Relaxed crystal structures

LaCrO3 (Pnma), relaxed in PBE:
{"group": "Pnma", "cell": {"a": 5.528, "b": 7.801, "c": 5.523}, "sites": [["La", "4c", 0.0304, 0.25, 0.4943], ["Cr", "4a", 0, 0, 0], ["O", "4c", 0.4885, 0.25, 0.569], ["O", "8d", 0.2181, 0.5367, 0.718]]}

CaLaScO4 (Cmc21), relaxed in PBE:
{"group": "Cmc2_1", "cell": {"a": 5.712, "b": 12.09, "c": 5.837}, "sites": [["Sc", "4a", 0, 0.7454, 0], ["La", "4a", 0, 0.1078, 0.011], ["Ca", "4a", 0, 0.3993, 0.9844], ["O", "8b", 0.2528, 0.7798, 0.2429], ["O", "4a", 0, 0.9256, 0.9104], ["O", "4a", 0, 0.5775, 0.089]]}

LaSc2AcO6 (Pmc21), relaxed in PBE:
{"group": "Pmc2_1", "cell": {"a": 8.205, "b": 5.761, "c": 5.86}, "sites": [["La", "2a", 0, 0.2404, 0.043], ["Ac", "2b", 0.5, 0.2597, 0.9609], ["Sc", "4c", 0.2456, 0.7481, -0.0004], ["O", "2a", 0, 0.3506, 0.4638], ["O", "2b", 0.5, 0.1681, 0.5216], ["O", "4c", 0.2933, 0.4579, 0.2068], ["O", "4c", 0.1958, 0.0427, 0.7929]]}

La2Th5O13 (R-3m), relaxed in PBE:
{"group": "R-3m", "cell": {"a": 3.964, "c": 67.158}, "sites": [["Th", "3a", 0, 0, 0], ["Th", "6c", 0, 0, 0.3817], ["Th", "6c", 0, 0, 0.2367], ["La", "6c", 0, 0, 0.144], ["O", "3b", 0, 0, 0.5], ["O", "6c", 0, 0, 0.3454], ["O", "6c", 0, 0, 0.0363], ["O", "6c", 0, 0, 0.2728], ["O", "6c", 0, 0, 0.4179], ["O", "6c", 0, 0, 0.1083], ["O", "6c", 0, 0, 0.1996]]}
